Relaxed structures: Pnma Ni2Si(100) on Pm-3m TmMg(110)

3 cells of Ni2Si(100) on 4 of TmMg(110), with [010] along [001]; the film is strained by +1.0% and +0.7% in the plane and −0.9% along its normal. The learned potential PET-MAD placed the film on the substrate, for up to three pairs of terminations. DFT then relaxed up to 6 Å on each side of the interface, with the rest of the substrate held and the rest of the film rigid, and the same atoms of each slab alone.

The interface (20 Mg, 60 Ni, 30 Si and 20 Tm atoms), relaxed in r2SCAN+rVV10:
130
Lattice="3.7361 0 0 0 21.1345 0 0 0 38.4" pbc="T T F"
Mg 1.867 2.632 7.419
Mg 1.867 7.916 7.419
Mg 1.867 13.199 7.419
Mg 1.867 18.483 7.419
Tm 3.735 5.273 7.57
Tm 3.735 10.557 7.57
Tm 3.735 15.841 7.57
Tm 3.735 21.124 7.57
Tm 3.731 2.64 10.113
Tm 3.731 7.924 10.113
Tm 3.731 13.207 10.113
Tm 3.731 18.491 10.113
Mg 1.868 0 10.195
Mg 1.868 5.284 10.195
Mg 1.868 10.567 10.195
Mg 1.868 15.851 10.195
Tm 0 0 12.851
Mg 1.868 2.642 12.851
Tm 0 5.284 12.851
Mg 1.868 7.925 12.851
Tm 0 10.567 12.851
Mg 1.868 13.209 12.851
Tm 0 15.851 12.851
Mg 1.868 18.493 12.851
Tm 0 7.942 15.366
Tm 0 13.198 15.391
Tm 0.001 2.656 15.487
Mg 1.869 5.312 15.629
Mg 1.868 15.798 15.567
Tm 0.001 18.456 15.58
Mg 1.868 10.569 15.745
Mg 1.869 21.126 15.652
Mg 1.869 8.018 17.788
Mg 1.869 2.947 17.985
Mg 1.869 12.859 17.974
Mg 1.869 18.587 18.327
Tm 0.001 0.337 18.44
Tm 0.001 15.379 18.421
Tm 0.001 5.491 18.488
Tm 0.001 10.506 18.84
Ni 0.001 8.115 19.403
Ni 0.001 2.928 19.705
Ni 0.001 17.455 19.828
Ni 1.869 6.834 20.228
Ni 1.87 14.044 20.151
Ni 1.869 20.885 20.224
Si 1.869 2.056 20.691
Ni 1.869 4.403 20.671
Ni 1.869 11.512 20.679
Si 1.869 16.271 20.666
Si 1.869 9.141 20.818
Si 0.001 12.827 20.89
Ni 1.869 18.525 20.98
Si 0.001 19.745 21.028
Si 0.001 5.636 21.329
Ni 0.001 0.893 21.435
Ni 0.002 15.095 21.412
Ni 0.001 7.946 21.705
Ni 0.001 10.473 22.012
Ni 0.001 3.371 22.113
Ni 0.001 17.48 22.212
Ni 1.869 13.339 22.498
Ni 1.869 6.293 22.603
Ni 1.869 20.4 22.597
Ni 1.87 1.768 23.049
Ni 1.87 15.866 23.047
Ni 1.87 8.85 23.17
Si 1.869 4.038 23.311
Si 1.869 11.149 23.267
Si 1.869 18.156 23.362
Si 0.002 14.607 23.633
Si 0.002 0.518 23.681
Ni 0.001 5.256 23.95
Si 0.002 7.591 23.866
Ni 0.001 12.339 23.96
Ni 0.001 19.368 23.996
Ni 0.002 2.746 24.52
Ni 0.002 9.872 24.513
Ni 0.002 16.825 24.541
Ni 1.87 13.999 24.914
Ni 1.87 6.92 24.983
Ni 1.87 21.047 24.958
Ni 1.869 4.439 25.619
Ni 1.869 11.484 25.619
Ni 1.869 18.529 25.619
Si 1.87 2.133 25.763
Si 1.87 9.178 25.763
Si 1.87 16.223 25.763
Si 0.001 5.656 26.205
Si 0.001 12.701 26.205
Si 0.001 19.745 26.205
Ni 0.002 0.918 26.358
Ni 0.002 7.963 26.358
Ni 0.002 15.008 26.358
Ni 0 3.36 26.966
Ni 0 10.405 26.966
Ni 0 17.45 26.966
Ni 1.868 6.397 27.37
Ni 1.868 13.441 27.37
Ni 1.868 20.486 27.37
Ni 1.869 1.767 28.06
Si 1.869 4.077 28.133
Ni 1.869 8.812 28.06
Si 1.869 11.122 28.133
Ni 1.869 15.857 28.06
Si 1.869 18.166 28.133
Ni 0 5.294 28.643
Ni 0 12.339 28.643
Ni 0 19.383 28.643
Si 0.001 0.572 28.671
Si 0.001 7.617 28.671
Si 0.001 14.662 28.671
Ni 0.001 2.906 29.448
Ni 0.001 9.951 29.448
Ni 0.001 16.996 29.448
Ni 1.867 6.774 29.851
Ni 1.867 13.818 29.851
Ni 1.867 20.863 29.851
Ni 1.868 4.39 30.389
Ni 1.868 11.435 30.389
Ni 1.868 18.479 30.389
Si 1.869 2.066 30.521
Si 1.869 9.111 30.521
Si 1.869 16.156 30.521
Si 0.001 5.657 30.89
Si 0.001 12.702 30.89
Si 0.001 19.747 30.89
Ni 0 0.896 30.979
Ni 0 7.941 30.979
Ni 0 14.986 30.979

The strained slab of Pnma Ni2Si(100) alone (60 Ni and 30 Si atoms), relaxed in r2SCAN+rVV10:
90
Lattice="3.7361 0 0 0 21.1345 0 0 0 25.6" pbc="T T F"
Ni 0.002 3.151 7.227
Ni 0.002 10.196 7.227
Ni 0.002 17.24 7.227
Ni 1.87 6.853 7.544
Ni 1.87 13.898 7.544
Ni 1.87 20.943 7.544
Si 1.87 2.08 7.971
Si 1.87 9.124 7.971
Si 1.87 16.169 7.971
Si 0.002 5.635 8.107
Si 0.002 12.68 8.108
Si 0.002 19.726 8.109
Ni 1.87 4.395 8.305
Ni 1.87 11.439 8.305
Ni 1.87 18.484 8.305
Ni 0.002 0.929 8.708
Ni 0.002 7.974 8.708
Ni 0.002 15.019 8.708
Ni 0.002 3.371 9.545
Ni 0.002 10.415 9.545
Ni 0.002 17.46 9.545
Ni 1.869 6.29 9.894
Ni 1.869 13.335 9.894
Ni 1.869 20.38 9.894
Ni 1.87 1.768 10.361
Ni 1.87 8.812 10.36
Ni 1.87 15.857 10.361
Si 1.869 4.073 10.682
Si 1.869 11.117 10.682
Si 1.869 18.162 10.682
Si 0.002 0.499 10.942
Si 0.002 7.543 10.942
Si 0.002 14.588 10.942
Ni 0.001 5.274 11.337
Ni 0.001 12.319 11.337
Ni 0.001 19.364 11.337
Ni 0.002 2.725 11.883
Ni 0.002 9.77 11.883
Ni 0.002 16.815 11.883
Ni 1.87 6.967 12.279
Ni 1.87 14.012 12.28
Ni 1.87 21.057 12.279
Ni 1.868 4.44 12.965
Ni 1.868 11.484 12.965
Ni 1.868 18.529 12.965
Si 1.87 2.134 13.109
Si 1.87 9.179 13.109
Si 1.87 16.223 13.109
Si 0.001 5.656 13.552
Si 0.001 12.701 13.552
Si 0.001 19.746 13.552
Ni 0.002 0.919 13.704
Ni 0.002 7.963 13.704
Ni 0.002 15.008 13.704
Ni 0 3.361 14.312
Ni 0 10.406 14.312
Ni 0 17.45 14.312
Ni 1.867 6.397 14.716
Ni 1.867 13.442 14.716
Ni 1.867 20.487 14.716
Ni 1.869 1.768 15.406
Ni 1.869 8.812 15.406
Ni 1.869 15.857 15.406
Si 1.869 4.077 15.479
Si 1.869 11.122 15.479
Si 1.869 18.167 15.479
Si 0.001 0.573 16.017
Ni 3.736 5.294 15.989
Si 0.001 7.618 16.017
Ni 3.736 12.339 15.989
Si 0.001 14.663 16.017
Ni 3.736 19.384 15.989
Ni 0.001 2.907 16.794
Ni 0.001 9.952 16.794
Ni 0.001 16.997 16.794
Ni 1.867 6.774 17.198
Ni 1.867 13.819 17.198
Ni 1.867 20.864 17.198
Ni 1.868 4.39 17.735
Ni 1.868 11.435 17.735
Ni 1.868 18.48 17.735
Si 1.869 2.067 17.867
Si 1.869 9.112 17.867
Si 1.869 16.156 17.867
Si 0.001 5.658 18.236
Si 0.001 12.703 18.236
Si 0.001 19.748 18.236
Ni 3.736 0.897 18.325
Ni 3.736 7.941 18.325
Ni 3.736 14.986 18.325

The interface (20 Mg, 60 Ni, 30 Si and 20 Tm atoms), relaxed in r2SCAN+rVV10:
130
Lattice="3.7361 0 0 0 21.1345 0 0 0 38.4" pbc="T T F"
Mg 1.867 2.632 7.175
Mg 1.867 7.916 7.175
Mg 1.867 13.199 7.175
Mg 1.867 18.483 7.175
Tm 3.735 5.273 7.326
Tm 3.735 10.557 7.326
Tm 3.735 15.841 7.326
Tm 3.735 21.124 7.326
Tm 3.731 2.64 9.869
Tm 3.731 7.924 9.869
Tm 3.731 13.207 9.869
Tm 3.731 18.491 9.869
Mg 1.868 0 9.951
Mg 1.868 5.284 9.951
Mg 1.868 10.567 9.951
Mg 1.868 15.851 9.951
Tm 0 0 12.607
Mg 1.868 2.642 12.607
Tm 0 5.284 12.607
Mg 1.868 7.925 12.607
Tm 0 10.567 12.607
Mg 1.868 13.209 12.607
Tm 0 15.851 12.607
Mg 1.868 18.493 12.607
Tm 0 13.197 15.104
Tm 0 2.627 15.244
Tm 0 7.928 15.156
Tm 0 18.453 15.2
Mg 1.868 5.284 15.318
Mg 1.868 21.092 15.328
Mg 1.868 10.567 15.543
Mg 1.868 15.812 15.587
Mg 1.869 7.764 17.689
Mg 1.869 12.931 17.654
Mg 1.868 18.537 17.841
Mg 1.868 2.726 17.862
Tm 0 0.088 18.088
Tm 0 5.268 18.064
Tm 0 10.192 18.529
Tm 3.735 15.814 18.546
Ni 1.867 6.303 19.841
Ni 1.868 20.387 19.791
Ni 1.867 13.573 19.944
Ni 1.868 3.831 20.296
Ni 1.867 17.887 20.303
Si 1.868 1.505 20.409
Si 1.868 8.637 20.42
Ni 1.867 11.003 20.357
Si 3.735 19.131 20.441
Si 3.735 12.29 20.629
Si 1.867 15.693 20.69
Si 3.736 5.055 20.886
Ni 3.736 0.242 21.094
Ni 3.736 7.394 21.091
Ni 3.735 14.449 21.293
Ni 3.736 2.725 21.628
Ni 3.735 9.869 21.616
Ni 3.735 16.939 21.67
Ni 1.867 19.726 22.132
Ni 1.868 5.662 22.19
Ni 1.867 12.713 22.228
Ni 1.868 1.11 22.701
Ni 1.868 8.185 22.703
Si 1.867 3.397 22.884
Si 1.867 10.469 22.886
Ni 1.868 15.207 22.896
Si 1.867 17.54 22.907
Si 3.736 6.925 23.307
Si 3.736 21.006 23.309
Ni 3.735 4.613 23.533
Si 3.736 13.947 23.455
Ni 3.735 11.655 23.567
Ni 3.735 18.742 23.57
Ni 0 2.123 24.106
Ni 0 9.174 24.099
Ni 0 16.28 24.136
Ni 1.868 20.376 24.546
Ni 1.868 6.297 24.561
Ni 1.868 13.296 24.612
Ni 1.866 3.792 25.216
Ni 1.866 10.837 25.216
Ni 1.866 17.882 25.216
Si 1.868 1.486 25.36
Si 1.868 8.531 25.36
Si 1.868 15.576 25.36
Si 3.735 5.009 25.803
Si 3.735 12.054 25.803
Si 3.735 19.099 25.803
Ni 3.736 0.271 25.943
Ni 3.736 7.315 25.943
Ni 3.736 14.36 25.943
Ni 3.734 2.716 26.545
Ni 3.734 9.761 26.545
Ni 3.734 16.806 26.545
Ni 1.865 5.743 26.992
Ni 1.865 12.788 26.992
Ni 1.865 19.833 26.992
Ni 1.868 1.131 27.623
Ni 1.868 8.176 27.623
Ni 1.868 15.221 27.623
Si 1.867 3.435 27.698
Si 1.867 10.48 27.698
Si 1.867 17.525 27.698
Ni 3.734 4.671 28.295
Si 0 6.98 28.26
Ni 3.734 11.716 28.295
Si 0 14.025 28.26
Ni 3.734 18.761 28.295
Si 0 21.07 28.26
Ni 0 2.219 28.933
Ni 0 9.264 28.933
Ni 0 16.308 28.933
Ni 1.867 6.263 29.474
Ni 1.867 13.308 29.474
Ni 1.867 20.353 29.474
Ni 1.867 3.853 29.924
Ni 1.867 10.898 29.924
Ni 1.867 17.943 29.924
Si 1.869 1.624 30.505
Si 1.869 8.669 30.505
Si 1.869 15.714 30.505
Ni 0 0.351 30.6
Si 0.001 5.098 30.572
Ni 0 7.396 30.6
Si 0.001 12.142 30.572
Ni 0 14.44 30.6
Si 0.001 19.187 30.572
Ni 0 2.865 31.207
Ni 0 9.91 31.207
Ni 0 16.955 31.207

The strained slab of Pnma Ni2Si(100) alone (60 Ni and 30 Si atoms), relaxed in r2SCAN+rVV10:
90
Lattice="3.7361 0 0 0 21.1345 0 0 0 25.6" pbc="T T F"
Ni 1.867 6.359 7.12
Ni 1.867 13.404 7.12
Ni 1.867 20.449 7.119
Si 1.867 1.521 7.742
Si 3.735 5.123 7.741
Si 1.867 8.566 7.742
Si 3.735 12.168 7.741
Si 1.867 15.611 7.742
Si 3.735 19.213 7.74
Ni 1.866 3.831 7.77
Ni 1.866 10.876 7.77
Ni 1.867 17.921 7.769
Ni 3.735 0.31 8.389
Ni 3.735 7.355 8.389
Ni 3.735 14.399 8.389
Ni 3.734 2.715 8.878
Ni 3.734 9.76 8.878
Ni 3.735 16.805 8.878
Ni 1.867 5.683 9.413
Ni 1.867 12.728 9.413
Ni 1.867 19.773 9.413
Ni 1.867 1.121 10.021
Ni 1.867 8.166 10.021
Ni 1.867 15.21 10.021
Si 1.866 3.433 10.109
Si 1.866 10.478 10.109
Si 1.867 17.523 10.109
Si 3.735 6.891 10.578
Si 3.735 13.936 10.578
Si 3.735 20.981 10.578
Ni 3.734 4.609 10.78
Ni 3.734 11.654 10.78
Ni 3.734 18.698 10.78
Ni 3.735 2.139 11.348
Ni 3.735 9.184 11.348
Ni 3.735 16.229 11.348
Ni 1.867 6.259 11.808
Ni 1.867 13.304 11.808
Ni 1.867 20.349 11.808
Ni 1.866 3.769 12.441
Ni 1.866 10.814 12.441
Ni 1.866 17.859 12.441
Si 1.867 1.464 12.585
Si 1.867 8.508 12.585
Si 1.867 15.553 12.585
Si 3.734 4.986 13.027
Si 3.734 12.031 13.027
Si 3.734 19.076 13.027
Ni 3.735 0.248 13.167
Ni 3.735 7.293 13.167
Ni 3.735 14.337 13.167
Ni 3.733 2.693 13.769
Ni 3.733 9.738 13.769
Ni 3.733 16.783 13.769
Ni 1.864 5.72 14.217
Ni 1.864 12.765 14.217
Ni 1.864 19.81 14.217
Ni 1.867 1.109 14.848
Ni 1.867 8.153 14.848
Ni 1.867 15.198 14.848
Si 1.866 3.412 14.923
Si 1.866 10.457 14.923
Si 1.866 17.502 14.923
Ni 3.733 4.649 15.52
Si 3.735 6.957 15.485
Ni 3.733 11.693 15.52
Si 3.735 14.002 15.485
Ni 3.733 18.738 15.52
Si 3.735 21.047 15.485
Ni 3.735 2.196 16.158
Ni 3.735 9.241 16.158
Ni 3.735 16.285 16.158
Ni 1.866 6.24 16.699
Ni 1.866 13.285 16.699
Ni 1.866 20.33 16.699
Ni 1.866 3.83 17.149
Ni 1.866 10.875 17.149
Ni 1.866 17.92 17.149
Si 1.868 1.601 17.729
Si 1.868 8.646 17.729
Si 1.868 15.691 17.729
Ni 3.736 0.328 17.824
Si 0 5.075 17.796
Ni 3.736 7.373 17.824
Si 0 12.119 17.796
Ni 3.736 14.418 17.824
Si 0 19.164 17.796
Ni 3.735 2.842 18.432
Ni 3.735 9.887 18.432
Ni 3.735 16.932 18.432

The interface (20 Mg, 60 Ni, 30 Si and 20 Tm atoms), relaxed in r2SCAN+rVV10:
130
Lattice="3.7361 0 0 0 21.1345 0 0 0 38.4" pbc="T T F"
Mg 1.867 2.632 7.26
Mg 1.867 7.916 7.26
Mg 1.867 13.199 7.26
Mg 1.867 18.483 7.26
Tm 3.735 5.273 7.411
Tm 3.735 10.557 7.411
Tm 3.735 15.841 7.411
Tm 3.735 21.124 7.411
Mg 1.868 0 10.036
Tm 3.731 2.64 9.954
Mg 1.868 5.284 10.036
Tm 3.731 7.924 9.954
Mg 1.868 10.567 10.036
Tm 3.731 13.207 9.954
Mg 1.868 15.851 10.036
Tm 3.731 18.491 9.954
Tm 0 0 12.691
Mg 1.868 2.642 12.691
Tm 0 5.284 12.691
Mg 1.868 7.925 12.691
Tm 0 10.567 12.691
Mg 1.868 13.209 12.691
Tm 0 15.851 12.691
Mg 1.868 18.493 12.691
Tm 3.673 7.953 15.236
Tm 3.725 18.541 15.206
Mg 1.96 10.593 15.252
Mg 1.986 15.944 15.268
Mg 1.762 0.016 15.526
Tm 3.579 2.674 15.453
Mg 1.737 5.338 15.538
Tm 0.056 13.282 15.46
Mg 1.718 8.08 17.731
Mg 1.855 18.393 17.666
Tm 0.531 10.749 17.961
Tm 0.712 15.81 18.05
Tm 3.46 20.726 18.341
Mg 1.48 2.72 18.364
Tm 3.415 5.792 18.371
Mg 2.617 13.284 18.757
Ni 3.148 17.888 19.832
Si 3.197 8.575 19.881
Ni 2.835 10.891 20.044
Ni 3.249 3.801 20.075
Si 3.23 1.606 20.173
Si 2.802 15.602 20.152
Si 1.307 19.14 20.241
Ni 1.353 7.28 20.356
Ni 1.363 0.321 20.512
Si 1.389 4.964 20.471
Si 0.972 12.049 20.573
Ni 0.945 14.345 20.654
Ni 1.062 9.726 21.207
Ni 1.179 16.862 21.226
Ni 1.341 2.706 21.325
Ni 3.155 19.833 21.542
Ni 3.23 5.762 21.598
Ni 2.869 12.805 21.711
Ni 3.061 8.208 22.176
Ni 3.135 1.151 22.369
Si 2.968 10.48 22.45
Ni 2.996 15.276 22.387
Si 3.054 17.605 22.384
Si 3.182 3.481 22.481
Si 1.231 6.993 22.711
Si 1.256 21.06 22.799
Si 1.125 14.033 22.915
Ni 1.303 4.707 23.047
Ni 1.214 18.797 23.023
Ni 1.095 11.694 23.059
Ni 1.234 2.208 23.717
Ni 1.18 9.19 23.651
Ni 1.167 16.342 23.689
Ni 3.095 6.371 24.044
Ni 3.024 13.382 24.125
Ni 3.095 20.407 24.064
Ni 3.081 3.861 24.74
Ni 3.049 10.884 24.717
Ni 3.064 17.942 24.704
Si 3.086 1.544 24.889
Si 3.058 8.589 24.883
Si 3.052 15.653 24.886
Si 1.198 5.063 25.329
Si 1.198 12.108 25.329
Si 1.198 19.153 25.329
Ni 1.199 0.325 25.469
Ni 1.199 7.369 25.469
Ni 1.199 14.414 25.469
Ni 1.198 2.764 26.118
Ni 1.198 9.808 26.118
Ni 1.198 16.853 26.118
Ni 3.064 5.736 26.503
Ni 3.064 12.781 26.503
Ni 3.064 19.825 26.503
Ni 3.067 1.179 27.119
Ni 3.067 8.224 27.119
Ni 3.067 15.268 27.119
Si 3.067 3.476 27.345
Si 3.067 10.521 27.345
Si 3.067 17.566 27.345
Si 1.199 7.018 27.741
Si 1.199 14.063 27.741
Si 1.199 21.108 27.741
Ni 1.198 4.702 27.96
Ni 1.198 11.747 27.96
Ni 1.198 18.791 27.96
Ni 1.2 2.213 28.521
Ni 1.2 9.258 28.521
Ni 1.2 16.303 28.521
Ni 3.066 6.269 28.85
Ni 3.066 13.314 28.85
Ni 3.066 20.359 28.85
Ni 3.068 3.839 29.615
Ni 3.068 10.884 29.615
Ni 3.068 17.928 29.615
Ni 1.2 0.29 30.116
Ni 1.2 7.335 30.116
Ni 1.2 14.379 30.116
Si 3.068 1.541 30.19
Si 3.068 8.585 30.19
Si 3.068 15.63 30.19
Si 1.2 5.018 30.322
Si 1.2 12.063 30.322
Si 1.2 19.108 30.322
Ni 1.2 2.756 30.844
Ni 1.2 9.8 30.844
Ni 1.2 16.845 30.844
Ni 3.067 6.026 31.149
Ni 3.067 13.07 31.149
Ni 3.067 20.115 31.149

The strained slab of Pnma Ni2Si(100) alone (60 Ni and 30 Si atoms), relaxed in r2SCAN+rVV10:
90
Lattice="3.7361 0 0 0 21.1345 0 0 0 25.6" pbc="T T F"
Si 3.054 1.456 7.325
Ni 3.054 3.771 7.304
Si 3.054 8.501 7.325
Ni 3.054 10.816 7.304
Si 3.054 15.546 7.325
Ni 3.054 17.861 7.304
Si 1.186 4.967 7.718
Si 1.186 12.012 7.718
Si 1.186 19.057 7.718
Ni 1.186 0.239 7.808
Ni 1.186 7.284 7.808
Ni 1.186 14.329 7.809
Ni 1.186 2.619 8.357
Ni 1.186 9.664 8.357
Ni 1.186 16.709 8.357
Ni 3.054 5.817 8.763
Ni 3.054 12.862 8.763
Ni 3.054 19.907 8.763
Ni 3.054 1.189 9.582
Si 3.054 3.495 9.604
Ni 3.054 8.234 9.582
Si 3.054 10.54 9.604
Ni 3.054 15.278 9.582
Si 3.054 17.584 9.604
Si 1.186 6.996 10.059
Si 1.186 14.041 10.059
Si 1.186 21.086 10.059
Ni 1.186 4.692 10.203
Ni 1.186 11.737 10.203
Ni 1.186 18.782 10.203
Ni 1.186 2.257 10.852
Ni 1.186 9.301 10.852
Ni 1.186 16.346 10.852
Ni 3.055 6.331 11.257
Ni 3.055 13.375 11.257
Ni 3.055 20.421 11.257
Ni 3.054 3.857 11.891
Ni 3.054 10.902 11.891
Ni 3.054 17.947 11.891
Si 3.054 1.556 12.061
Si 3.054 8.601 12.061
Si 3.054 15.646 12.061
Si 1.186 5.07 12.505
Si 1.186 12.114 12.505
Si 1.186 19.159 12.505
Ni 1.187 0.331 12.645
Ni 1.187 7.376 12.645
Ni 1.187 14.421 12.645
Ni 1.185 2.77 13.294
Ni 1.185 9.815 13.294
Ni 1.185 16.86 13.294
Ni 3.052 5.742 13.679
Ni 3.052 12.787 13.679
Ni 3.052 19.832 13.679
Ni 3.055 1.185 14.295
Ni 3.055 8.23 14.295
Ni 3.055 15.275 14.295
Si 3.054 3.483 14.521
Si 3.054 10.528 14.521
Si 3.054 17.573 14.521
Si 1.187 7.025 14.917
Si 1.187 14.07 14.917
Si 1.187 21.114 14.917
Ni 1.186 4.708 15.136
Ni 1.186 11.753 15.136
Ni 1.186 18.798 15.136
Ni 1.187 2.22 15.697
Ni 1.187 9.265 15.697
Ni 1.187 16.31 15.697
Ni 3.054 6.276 16.026
Ni 3.054 13.32 16.026
Ni 3.054 20.365 16.026
Ni 3.055 3.845 16.791
Ni 3.055 10.89 16.791
Ni 3.055 17.935 16.791
Ni 1.187 0.296 17.292
Ni 1.187 7.341 17.292
Ni 1.187 14.386 17.292
Si 3.056 1.547 17.366
Si 3.056 8.592 17.366
Si 3.056 15.637 17.366
Si 1.187 5.025 17.498
Si 1.187 12.069 17.498
Si 1.187 19.114 17.498
Ni 1.187 2.762 18.02
Ni 1.187 9.807 18.02
Ni 1.187 16.852 18.02
Ni 3.055 6.032 18.325
Ni 3.055 13.077 18.325
Ni 3.055 20.122 18.325
